Relaxed point defects in Hf4N3 (R3m)

Each is one defect in a periodic cell, named by the atoms that it adds and removes. Nearby atoms may have rearranged, and its site needn't be the most stable one. Unless it was free, the lattice is the bulk crystal's, which may come from another functional.

One interstitial Si atom (Hf52N39Si, net moment 3.7 μB), relaxed in r2SCAN with the lattice free:
92
Lattice="11.174 2.7648 0 -7.9814 8.2945 0 25.5405 -7.3729 10.6493" pbc="T T T"
Hf 4.79 2.764 0.004
Hf 7.978 2.767 0.005
Hf 3.193 5.523 0.005
Hf -4.782 8.296 0.005
Si 3.194 9.215 1.326
Hf 7.949 -0.939 2.61
Hf 6.37 1.845 2.618
Hf 15.967 1.849 2.609
Hf 3.204 1.855 2.618
Hf 1.602 4.601 2.609
Hf 4.796 4.592 2.618
Hf 7.975 4.607 2.609
Hf 11.178 4.644 2.61
Hf 6.417 7.351 2.61
Hf 9.579 7.372 2.589
Hf 9.488 1.894 2.824
Hf 12.862 1.896 2.824
Hf 3.195 7.267 2.824
N 9.538 -1.861 3.928
N 12.812 -1.859 3.927
N 7.95 0.893 3.927
N 14.403 0.894 3.928
N 17.573 0.921 3.883
N 6.382 3.69 3.898
N 9.585 3.73 3.928
N 12.764 3.728 3.927
N 15.97 3.687 3.898
N 11.17 6.439 3.883
N 14.366 6.444 3.898
N 7.976 6.461 3.883
N 11.175 0.921 4.066
Hf 14.371 -2.768 5.262
Hf 9.574 -0.003 5.313
Hf 12.776 -0.004 5.313
Hf 15.972 -0.001 5.251
Hf 19.153 -0.007 5.251
Hf 22.348 -0.021 5.29
Hf 7.966 2.775 5.29
Hf 11.176 2.769 5.313
Hf 14.386 2.773 5.29
Hf 17.557 2.762 5.262
Hf 9.575 5.535 5.251
Hf 12.772 5.532 5.262
Hf 15.964 5.529 5.262
N 19.163 -1.853 6.68
N 22.349 -1.854 6.685
N 15.953 -1.845 6.68
N 25.533 -1.839 6.685
N 11.175 0.921 6.75
N 14.362 0.927 6.706
N 17.565 0.931 6.68
N 20.761 0.923 6.706
N 23.937 0.922 6.704
N 9.577 3.677 6.706
N 12.775 3.677 6.704
N 15.973 3.69 6.685
N 19.162 3.692 6.704
Hf 17.56 -0.923 7.935
Hf 19.159 -3.703 7.984
Hf 22.352 -3.691 7.996
Hf 25.543 -3.684 7.996
Hf 20.766 -0.913 7.978
Hf 23.941 -0.923 7.996
Hf 27.14 -0.939 7.978
Hf 12.766 1.841 8.039
Hf 15.949 1.849 7.978
Hf 22.351 1.847 8.039
Hf 25.527 1.848 7.984
Hf 19.169 1.852 7.984
Hf 20.756 4.603 8.039
N 22.357 -5.531 9.236
N 25.541 -5.496 9.196
N 20.784 -2.783 9.196
N 23.945 -2.766 9.222
N 27.134 -2.759 9.236
N 15.964 -0.001 9.196
N 19.157 -0.001 9.196
N 22.345 -0.008 9.236
N 25.512 -0.019 9.196
N 28.734 -0.002 9.196
N 30.33 -2.759 9.252
N 20.748 2.76 9.252
N 23.952 2.761 9.252
Hf 27.066 0.877 10.494
Hf 30.405 0.88 10.494
Hf 17.558 1.005 10.494
Hf 23.945 -4.603 10.637
Hf 27.138 -4.595 10.642
Hf 31.939 -1.851 10.642
Hf 22.355 -1.847 10.637
Hf 25.537 -1.848 10.637
Hf 23.933 0.914 10.642
